Relaxed point defects in MgGa2Te2Se2 (C2)

Each is one defect in a periodic cell, named by the atoms that it adds and removes. Nearby atoms may have rearranged, and its site needn't be the most stable one. Unless it was free, the lattice is the bulk crystal's, which may come from another functional.

Ga in place of one Te atom (Ga15Mg7Se14Te13, charge +5), loosely relaxed in r2SCAN+rVV10:
49
Lattice="0 11.1351 0 8.6764 5.5676 4.2873 4.1234 0 -12.4219" pbc="T T T"
Se 4.047 4.271 -10.484
Ga 6.324 8.396 -10.336
Se 4.095 9.895 -10.177
Se 8.424 4.258 -10.092
Te 10.613 7.404 -8.386
Te 6.216 12.908 -8.409
Ga 8.575 5.864 -8.307
Mg 4.785 5.045 -8.224
Mg 8.257 11.049 -8.21
Te 10.648 12.633 -8.244
Ga 4.051 11.419 -8.078
Te 6.371 7.278 -7.993
Ga 10.683 14.452 -6.471
Se 8.55 4.397 -6.156
Se 4.304 9.853 -6.241
Ga 10.673 8.55 -6.062
Ga 6.413 2.838 -6.044
Se 8.542 9.767 -6.015
Se 4.37 4.108 -5.911
Ga 2.18 8.99 -5.656
Te 2.014 1.734 -4.245
Te 6.312 7.261 -4.212
Ga 4.338 5.622 -3.996
Te 2.171 7.097 -3.994
Ga 8.099 10.848 -3.995
Mg 4.293 11.292 -3.96
Mg 8.569 5.716 -3.798
Te 10.725 7.441 -3.719
Te 6.651 12.908 -3.716
Se 4.301 4.162 -2.078
Ga 2.153 3.024 -1.99
Se 8.544 9.649 -2.031
Ga 6.345 8.521 -1.926
Se 4.276 9.784 -1.883
Se 8.661 15.334 -1.723
Te 2.054 7.334 -0.239
Ga 0.163 5.619 -0.024
Te 6.351 12.775 -0.025
Mg 4.277 5.591 0.063
Mg 8.546 11.09 0.141
Ga 4.249 11.222 0.067
Ga 8.601 5.759 0.214
Te 2.245 1.728 0.274
Te 6.483 7.266 0.328
Se 4.193 9.75 2.019
Ga 6.445 14.324 2.039
Se 8.607 15.355 2.102
Se 8.688 9.754 2.354
Mg 8.71 5.725 4.18

Ga in place of one Te atom (Ga15Mg7Se14Te13, charge -1), relaxed in r2SCAN+rVV10:
49
Lattice="0 11.1351 0 8.6764 5.5676 4.2873 4.1234 0 -12.4219" pbc="T T T"
Mg 4.144 11.117 -12.363
Se 4.14 4.161 -10.591
Ga 6.305 8.586 -10.319
Se 8.525 4.238 -10.126
Se 4.175 9.776 -10.142
Mg 4.341 5.479 -8.376
Te 6.299 12.92 -8.404
Te 10.623 7.248 -8.332
Ga 8.559 5.685 -8.165
Mg 8.46 11.156 -8.189
Ga 4.228 11.34 -8.248
Te 6.467 7.232 -8.101
Te 10.702 12.824 -7.93
Se 4.21 9.936 -6.299
Se 8.513 4.241 -6.187
Ga 6.376 3.032 -6.095
Se 4.282 4.231 -6.077
Ga 10.627 8.643 -6.124
Se 8.511 9.797 -6.025
Te 1.974 1.734 -4.285
Ga 4.203 5.733 -4.158
Te 2.144 7.311 -4.225
Te 6.284 7.301 -4.243
Mg 4.228 11.225 -4.087
Ga 8.694 11.402 -4.091
Mg 8.516 5.65 -3.996
Te 10.778 7.315 -3.889
Te 6.463 12.842 -3.9
Ga 10.877 12.473 -3.848
Ga 10.731 14.307 -2.277
Se 4.19 4.281 -2.177
Ga 2.088 3.07 -2.066
Se 8.465 9.814 -2.136
Ga 6.39 8.619 -1.993
Se 4.265 9.825 -1.899
Se 8.589 15.462 -1.798
Te 2.069 7.281 -0.165
Mg 8.644 11.169 0.029
Ga 4.313 11.283 0.039
Te 6.397 12.858 -0.025
Mg 4.289 5.576 0.06
Te 2.221 1.709 0.166
Ga 8.558 5.747 0.15
Te 6.453 7.306 0.264
Se 4.272 9.839 2.007
Se 8.606 15.388 2.097
Ga 6.507 14.166 2.234
Se 8.659 9.857 2.273
Ga 8.668 11.267 4.251

Ga in place of one Te atom (Ga15Mg7Se14Te13, charge -3), loosely relaxed in r2SCAN+rVV10:
49
Lattice="0 11.1351 0 8.6764 5.5676 4.2873 4.1234 0 -12.4219" pbc="T T T"
Ga 4.111 5.694 -12.353
Se 4.087 4.244 -10.417
Ga 6.288 8.606 -10.268
Se 4.226 9.897 -10.192
Se 8.5 4.242 -10.144
Te 6.288 12.903 -8.369
Te 10.566 7.28 -8.328
Ga 8.438 5.724 -8.154
Mg 3.74 5.85 -8.25
Ga 4.233 11.307 -8.166
Mg 12.775 5.618 -8.125
Te 6.28 7.211 -8.102
Mg 8.439 11.13 -8.1
Te 10.684 12.839 -8.02
Se 4.236 9.844 -6.288
Se 8.535 4.212 -6.226
Ga 6.353 3.045 -6.066
Se 4.292 4.342 -6.087
Ga 10.623 8.625 -6.093
Se 8.548 9.8 -5.942
Ga 10.655 13.273 -4.78
Te 1.99 1.696 -4.267
Ga 4.238 5.712 -4.082
Te 6.392 7.206 -4.15
Te 2.212 7.309 -4.057
Mg 4.243 11.165 -4.109
Ga 9.038 11.543 -4.03
Mg 8.608 5.441 -3.933
Te 10.764 7.253 -3.864
Te 6.46 12.769 -3.937
Ga 10.885 13.817 -2.389
Ga 2.117 3.048 -2.056
Se 4.23 4.242 -2.118
Se 8.503 9.869 -2.06
Ga 6.464 8.632 -1.949
Se 4.296 9.795 -1.867
Se 8.738 15.314 -1.745
Te 2.056 7.29 -0.116
Te 6.414 12.849 -0.114
Mg 4.28 5.593 0.083
Ga 8.55 5.681 0.095
Mg 8.698 11.187 0.109
Ga 4.332 11.277 0.06
Te 2.222 1.711 0.182
Te 6.459 7.294 0.297
Se 4.272 9.847 2.051
Ga 6.479 14.152 2.146
Se 8.573 15.394 2.111
Se 8.696 9.857 2.356

Ga in place of one Te atom (Ga15Mg7Se14Te13, charge +2, atomic moments summing to 0.6 μB), relaxed in r2SCAN+rVV10:
49
Lattice="0 11.1351 0 8.6764 5.5676 4.2873 4.1234 0 -12.4219" pbc="T T T"
Mg 4.202 11.078 -12.375
Se 3.999 4.273 -10.592
Ga 6.31 8.525 -10.271
Se 8.535 4.233 -10.108
Se 4.177 9.751 -10.122
Te 10.666 7.221 -8.357
Mg 4.984 4.779 -8.35
Mg 8.503 11.236 -8.29
Ga 4.184 11.372 -8.305
Te 6.272 13.001 -8.33
Ga 8.639 5.672 -8.182
Te 6.44 7.113 -8.03
Te 10.724 12.863 -7.9
Se 4.245 9.886 -6.391
Ga 10.616 8.584 -6.146
Se 8.47 9.77 -6.149
Se 4.26 4.186 -5.967
Se 8.523 4.176 -5.997
Ga 6.34 2.967 -5.939
Ga 9.933 13.431 -4.581
Te 2.015 1.743 -4.281
Te 2.136 7.296 -4.29
Te 6.28 7.377 -4.278
Ga 8.434 11.187 -4.217
Ga 4.252 5.757 -4.1
Mg 4.16 11.105 -4.08
Mg 8.5 5.775 -3.912
Te 10.781 7.377 -3.856
Te 6.438 12.787 -3.738
Se 4.222 4.292 -2.154
Se 8.61 9.82 -2.211
Ga 10.751 14.384 -2.14
Ga 2.114 3.064 -2.023
Ga 6.446 8.642 -2.012
Se 4.312 9.798 -1.868
Se 8.586 15.454 -1.809
Te 2.109 7.305 -0.16
Ga 0.036 5.758 -0.073
Mg 8.617 11.144 0.035
Te 6.384 12.817 0.032
Mg 4.339 5.616 0.075
Ga 4.286 11.263 0.076
Te 2.221 1.72 0.224
Ga 8.62 5.751 0.191
Te 6.543 7.33 0.24
Se 4.264 9.791 2.029
Se 8.65 15.359 2.087
Ga 6.533 14.196 2.238
Se 8.683 9.858 2.29

Ga in place of one Te atom (Ga15Mg7Se14Te13, charge +4, atomic moments summing to 0.6 μB), relaxed in r2SCAN+rVV10:
49
Lattice="0 11.1351 0 8.6764 5.5676 4.2873 4.1234 0 -12.4219" pbc="T T T"
Se 4.087 4.216 -10.487
Ga 6.379 8.46 -10.322
Se 4.276 9.897 -10.144
Se 8.483 4.198 -10.045
Te 6.225 12.91 -8.37
Te 10.605 7.286 -8.312
Mg 4.718 5.124 -8.239
Ga 8.503 5.787 -8.22
Mg 8.308 11.101 -8.206
Ga 4.114 11.37 -8.132
Te 10.68 12.612 -8.15
Te 6.373 7.296 -8.007
Ga 10.725 14.995 -6.965
Se 4.255 9.812 -6.256
Se 8.398 4.366 -6.118
Ga 6.325 2.887 -6.033
Ga 10.691 8.541 -6.045
Se 8.571 9.773 -6.025
Se 4.26 4.156 -5.936
Ga 2.114 8.991 -5.702
Te 2.002 1.689 -4.253
Te 6.296 7.304 -4.194
Ga 4.299 5.678 -4.032
Te 2.131 7.15 -3.976
Ga 8.048 10.83 -4.011
Mg 4.244 11.196 -3.964
Mg 8.537 5.714 -3.85
Te 10.749 7.369 -3.74
Te 6.547 12.858 -3.733
Se 4.299 4.201 -2.124
Ga 2.173 3.022 -2.022
Se 8.529 9.646 -2.034
Ga 6.335 8.505 -1.882
Se 4.269 9.771 -1.827
Se 8.602 15.351 -1.748
Te 2.103 7.277 -0.185
Mg 0.12 0.121 -0.05
Te 6.384 12.821 -0.07
Ga 0.147 5.622 -0.01
Mg 4.294 5.509 0.11
Ga 4.306 11.251 0.093
Ga 8.584 5.72 0.24
Mg 8.533 11.087 0.151
Te 2.29 1.758 0.256
Te 6.474 7.229 0.359
Se 4.287 9.772 2.043
Ga 6.498 14.194 2.122
Se 8.632 15.33 2.131
Se 8.702 9.74 2.36

Ga in place of one Te atom (Ga15Mg7Se14Te13, charge -2, atomic moments summing to 0.4 μB), loosely relaxed in r2SCAN+rVV10:
49
Lattice="0 11.1351 0 8.6764 5.5676 4.2873 4.1234 0 -12.4219" pbc="T T T"
Se 4.044 4.289 -10.393
Ga 6.293 8.609 -10.281
Se 4.215 9.876 -10.188
Se 8.48 4.247 -10.147
Te 6.276 12.907 -8.391
Te 10.559 7.272 -8.335
Ga 8.444 5.727 -8.187
Mg 3.806 5.791 -8.21
Ga 4.227 11.306 -8.178
Mg 12.771 5.592 -8.137
Te 6.302 7.238 -8.087
Mg 8.431 11.127 -8.114
Ga 12.779 11.273 -8.08
Te 10.67 12.846 -8.038
Se 4.242 9.87 -6.272
Se 8.484 4.261 -6.236
Ga 6.341 3.046 -6.097
Se 4.252 4.317 -6.055
Ga 10.609 8.607 -6.095
Se 8.515 9.759 -5.961
Ga 10.65 13.306 -4.764
Te 2.046 1.686 -4.262
Te 6.346 7.246 -4.168
Ga 4.222 5.719 -4.06
Mg 4.346 11.197 -4.087
Ga 9.077 11.397 -4.052
Te 2.187 7.31 -4.029
Mg 8.551 5.518 -3.947
Te 10.759 7.254 -3.862
Te 6.604 12.796 -3.947
Ga 10.844 13.921 -2.295
Se 4.24 4.226 -2.123
Ga 2.118 3.043 -2.047
Se 8.514 9.845 -2.048
Ga 6.457 8.632 -1.947
Se 4.303 9.81 -1.868
Se 8.692 15.323 -1.779
Te 2.059 7.285 -0.114
Te 6.391 12.839 -0.112
Mg 4.295 5.594 0.069
Ga 8.621 5.675 0.093
Mg 8.675 11.177 0.126
Ga 4.31 11.273 0.072
Te 2.197 1.706 0.189
Te 6.514 7.258 0.274
Se 4.285 9.826 2.047
Ga 6.471 14.163 2.132
Se 8.583 15.377 2.088
Se 8.684 9.836 2.369

Ga in place of one Mg atom (Ga15Mg6Se14Te14, charge -1), relaxed in r2SCAN+rVV10:
49
Lattice="0 11.1351 0 8.6764 5.5676 4.2873 4.1234 0 -12.4219" pbc="T T T"
Se 4.172 4.313 -10.487
Ga 6.359 8.628 -10.198
Se 8.549 4.274 -10.148
Se 4.258 9.722 -9.871
Te 10.56 7.482 -8.425
Te 6.357 12.865 -8.383
Mg 4.238 5.592 -8.241
Ga 8.607 5.761 -8.2
Mg 8.585 11.16 -8.175
Ga 4.305 11.279 -8.085
Te 10.75 12.925 -8.061
Ga 12.437 16.34 -8.129
Te 6.471 7.232 -8.022
Se 8.613 4.272 -6.259
Ga 6.488 3.073 -6.157
Ga 2.09 8.639 -6.207
Se 4.337 4.218 -6.05
Ga 10.749 8.645 -6.119
Se 4.195 9.852 -6.12
Se 8.625 9.846 -5.947
Te 1.959 1.78 -4.331
Te 6.307 7.268 -4.213
Ga 4.232 5.668 -4.093
Mg 8.628 5.698 -4.125
Te 10.688 12.829 -4.142
Te 2.135 7.24 -3.998
Mg 4.197 11.285 -4.005
Ga 8.585 11.295 -3.993
Te 10.872 7.316 -3.877
Te 6.496 12.877 -3.924
Se 4.127 4.214 -2.122
Se 8.512 9.816 -2.063
Ga 1.994 2.997 -2.015
Ga 6.378 8.643 -1.999
Se 8.652 15.403 -2.01
Se 4.267 9.837 -1.89
Ga 8.585 5.703 -0.056
Te 2.099 7.372 -0.084
Te 6.27 12.846 -0.126
Ga 0.032 5.788 0.004
Te 1.944 1.549 0.144
Mg 4.26 5.601 0.06
Mg 8.528 11.207 0.118
Ga 4.159 11.307 0.067
Te 6.502 7.268 0.202
Se 8.664 15.309 1.761
Se 4.328 9.853 2.012
Ga 6.535 14.205 2.07
Se 8.633 9.897 2.346

Ga in place of one Mg atom (Ga33Mg15Se32Te32, charge +1), relaxed in r2SCAN+rVV10:
112
Lattice="8.4923 -11.1351 -8.1975 -8.4923 -11.1351 8.1975 -8.7378 -11.1351 -8.4489" pbc="T T T"
Ga -0.194 -22.058 -12.533
Te -2.291 -20.528 -12.362
Se -4.49 -18.026 -10.613
Ga -2.307 -24.758 -10.447
Ga 1.998 -19.204 -10.376
Se -4.423 -23.57 -10.333
Se -0.12 -18.016 -10.272
Te -6.65 -26.093 -8.567
Te -6.646 -15.017 -8.61
Te -2.332 -20.556 -8.494
Mg -4.418 -27.758 -8.38
Ga -8.735 -27.656 -8.45
Mg -8.735 -22.233 -8.447
Ga -4.43 -22.106 -8.383
Mg -4.416 -16.692 -8.393
Te 1.967 -14.988 -8.441
Mg -0.123 -22.261 -8.322
Te -6.517 -20.541 -8.263
Mg 4.171 -16.694 -8.25
Ga -0.121 -16.554 -8.322
Te -2.21 -14.988 -8.201
Se -8.715 -29.127 -6.5
Se -8.738 -18.021 -6.497
Ga -10.829 -30.3 -6.372
Se -4.431 -23.571 -6.438
Ga -10.857 -19.214 -6.396
Se -0.123 -18.013 -6.37
Ga -6.561 -13.661 -6.409
Se -4.455 -12.458 -6.443
Se -8.699 -12.381 -6.382
Ga -6.55 -24.761 -6.333
Ga -2.239 -19.205 -6.267
Se 4.184 -12.464 -6.299
Se -8.669 -23.573 -6.229
Se -4.362 -18.014 -6.167
Ga 2.05 -13.65 -6.212
Se -0.056 -12.437 -6.118
Te -10.883 -26.11 -4.471
Te -10.9 -14.998 -4.455
Te -6.578 -20.55 -4.396
Te -6.578 -9.396 -4.427
Mg -8.656 -27.789 -4.274
Ga -12.964 -27.681 -4.346
Mg -12.963 -22.236 -4.35
Ga -8.671 -22.112 -4.283
Mg -8.68 -16.685 -4.282
Te -2.293 -14.955 -4.349
Te 2.019 -9.405 -4.286
Ga -4.36 -27.661 -4.213
Mg -4.363 -22.244 -4.222
Te -10.757 -20.543 -4.16
Mg -0.081 -16.654 -4.168
Ga -4.375 -16.524 -4.239
Mg -4.374 -11.109 -4.222
Ga -0.064 -10.978 -4.167
Te -6.443 -26.092 -4.097
Ga -0.049 -22.061 -4.113
Ga 4.229 -16.55 -4.104
Te -6.483 -14.955 -4.149
Mg 4.225 -11.098 -4.095
Te -2.158 -9.417 -4.052
Te -2.158 -20.533 -4.019
Te 2.148 -14.978 -3.973
Se -13.006 -18.001 -2.381
Se -8.686 -12.415 -2.406
Se -8.676 -23.566 -2.329
Se -4.382 -17.974 -2.272
Se -4.372 -6.876 -2.282
Ga -10.78 -24.784 -2.232
Ga -6.482 -19.2 -2.174
Se -0.064 -12.434 -2.218
Se -12.919 -23.607 -2.149
Ga 2.098 -19.171 -2.07
Se -8.607 -18.019 -2.062
Ga -2.182 -13.626 -2.114
Ga 2.123 -8.077 -2.05
Ga -2.175 -24.796 -2.04
Se -4.282 -23.595 -2.002
Se -4.303 -12.441 -2.009
Se 0.001 -6.89 -1.952
Se -0.016 -17.997 -1.946
Te -10.873 -20.544 -0.31
Ga -12.916 -22.169 -0.201
Te -6.544 -14.941 -0.25
Te -2.218 -9.408 -0.182
Mg -8.612 -22.215 -0.123
Ga -4.312 -22.164 -0.051
Te -15.078 -20.609 -0.096
Te -2.155 -20.6 -0.149
Mg -4.316 -16.621 -0.065
Ga -8.613 -16.535 -0.128
Ga -4.304 -10.971 -0.067
Ga -0.003 -22.14 0.001
Te -10.685 -14.943 -0.005
Te -6.405 -9.422 0.046
Ga -0.001 -5.438 -0.002
Te -6.357 -20.539 0.061
Te -2.083 -14.958 0.12
Te -2.095 -3.881 0.163
Se -8.621 -18.014 1.81
Ga -10.743 -19.201 1.923
Se -4.312 -12.431 1.885
Se -12.845 -17.98 2.022
Ga -6.427 -13.624 1.997
Se -4.221 -18.003 2.132
Se -8.541 -12.42 2.155
Se -4.246 -6.897 2.164
Te -10.746 -14.953 3.896
Te -6.446 -9.395 3.918
Mg -8.548 -16.685 4.033
Te -6.33 -14.994 4.206
Se -8.528 -12.382 6.13

One Mg vacancy (Ga32Mg15Se32Te32, charge -2), relaxed in r2SCAN+rVV10:
111
Lattice="8.4923 -11.1351 -8.1975 -8.4923 -11.1351 8.1975 -8.7378 -11.1351 -8.4489" pbc="T T T"
Mg -4.442 -22.231 -12.561
Ga -4.473 -27.684 -12.526
Ga -0.191 -22.188 -12.526
Te -2.241 -20.547 -12.357
Se -4.504 -17.992 -10.593
Ga -6.611 -19.199 -10.5
Ga -6.618 -30.441 -10.424
Ga -2.288 -24.792 -10.434
Ga 2.006 -19.232 -10.381
Se -4.408 -23.584 -10.339
Se -0.103 -18.007 -10.264
Te -6.645 -26.132 -8.564
Te -2.336 -20.547 -8.511
Te -6.651 -14.955 -8.526
Mg -4.448 -27.858 -8.39
Ga -8.736 -27.711 -8.446
Mg -8.733 -22.241 -8.446
Ga -4.419 -22.12 -8.396
Mg -4.454 -16.644 -8.374
Ga -8.737 -16.51 -8.446
Te 1.975 -14.976 -8.434
Mg -0.119 -22.24 -8.32
Te -6.514 -20.555 -8.275
Mg 4.214 -16.646 -8.266
Ga -0.118 -16.536 -8.323
Te -2.212 -14.977 -8.208
Se -8.76 -29.156 -6.501
Se -8.747 -18.002 -6.504
Se -4.435 -23.571 -6.435
Ga -10.86 -19.2 -6.393
Se -0.136 -18.006 -6.38
Se -4.445 -12.443 -6.44
Ga -6.541 -24.788 -6.337
Ga -2.245 -19.229 -6.264
Ga -6.628 -13.553 -6.304
Se 4.166 -12.416 -6.326
Se -8.655 -12.335 -6.31
Se -8.656 -23.58 -6.232
Se -4.351 -18.008 -6.175
Ga 2.077 -13.623 -6.206
Se -0.053 -12.437 -6.106
Te -10.893 -26.127 -4.457
Te -10.883 -14.965 -4.487
Te -6.581 -20.551 -4.405
Te -6.604 -9.432 -4.395
Mg -8.685 -27.826 -4.299
Ga -8.673 -22.11 -4.282
Mg -8.663 -16.654 -4.29
Te -2.271 -14.998 -4.335
Te 2.044 -9.425 -4.27
Ga -4.358 -27.686 -4.226
Mg -4.35 -22.234 -4.203
Te -10.775 -20.561 -4.174
Ga -4.373 -16.556 -4.214
Mg -4.38 -11.104 -4.241
Ga -0.058 -10.973 -4.161
Te -6.463 -26.131 -4.109
Ga -0.05 -22.183 -4.112
Te -2.128 -20.562 -4.05
Mg -0.048 -16.691 -4.146
Te -6.446 -14.986 -4.107
Te 2.161 -14.991 -3.987
Te -2.152 -9.417 -4.038
Se -13.006 -18.037 -2.407
Se -8.682 -23.573 -2.336
Se -4.352 -18.038 -2.279
Se -8.679 -12.455 -2.311
Se -4.381 -6.872 -2.269
Ga -10.813 -24.758 -2.238
Ga -6.478 -19.215 -2.166
Se -0.075 -12.444 -2.211
Ga -2.104 -24.684 -2.136
Se -12.901 -23.551 -2.118
Se -8.596 -18.012 -2.079
Ga -2.188 -13.655 -2.107
Se -4.288 -23.576 -2.005
Se -4.296 -12.44 -2.008
Se 0.024 -18.02 -1.943
Se 0.013 -6.868 -1.939
Te -10.857 -20.563 -0.291
Ga -13.029 -22.05 -0.155
Te -6.508 -15.018 -0.228
Te -2.218 -9.425 -0.167
Mg -8.615 -22.215 -0.123
Ga -4.2 -22.05 -0.09
Te -15.22 -20.739 -0.115
Te -2.007 -20.742 -0.132
Mg -4.288 -16.719 -0.053
Ga -8.615 -16.56 -0.121
Te -6.373 -20.565 0.045
Te -10.723 -15.019 -0.016
Ga -4.312 -10.99 -0.048
Te -2.088 -14.996 0.121
Te -6.393 -9.413 0.064
Te -2.084 -3.819 0.085
Se -8.632 -18.013 1.835
Ga -10.751 -19.214 1.922
Se -4.328 -12.45 1.898
Ga -2.118 -19.307 1.978
Se -12.876 -18.036 2.037
Ga -6.45 -13.655 1.992
Se -8.55 -12.452 2.068
Se -4.231 -6.86 2.15
Se -4.223 -18.037 2.159
Te -10.778 -14.981 3.863
Te -6.493 -9.41 3.909
Mg -8.563 -16.653 4.045
Ga -4.261 -16.549 4.08
Mg -4.291 -11.094 4.118
Te -6.343 -14.965 4.241
Se -8.571 -12.329 6.067
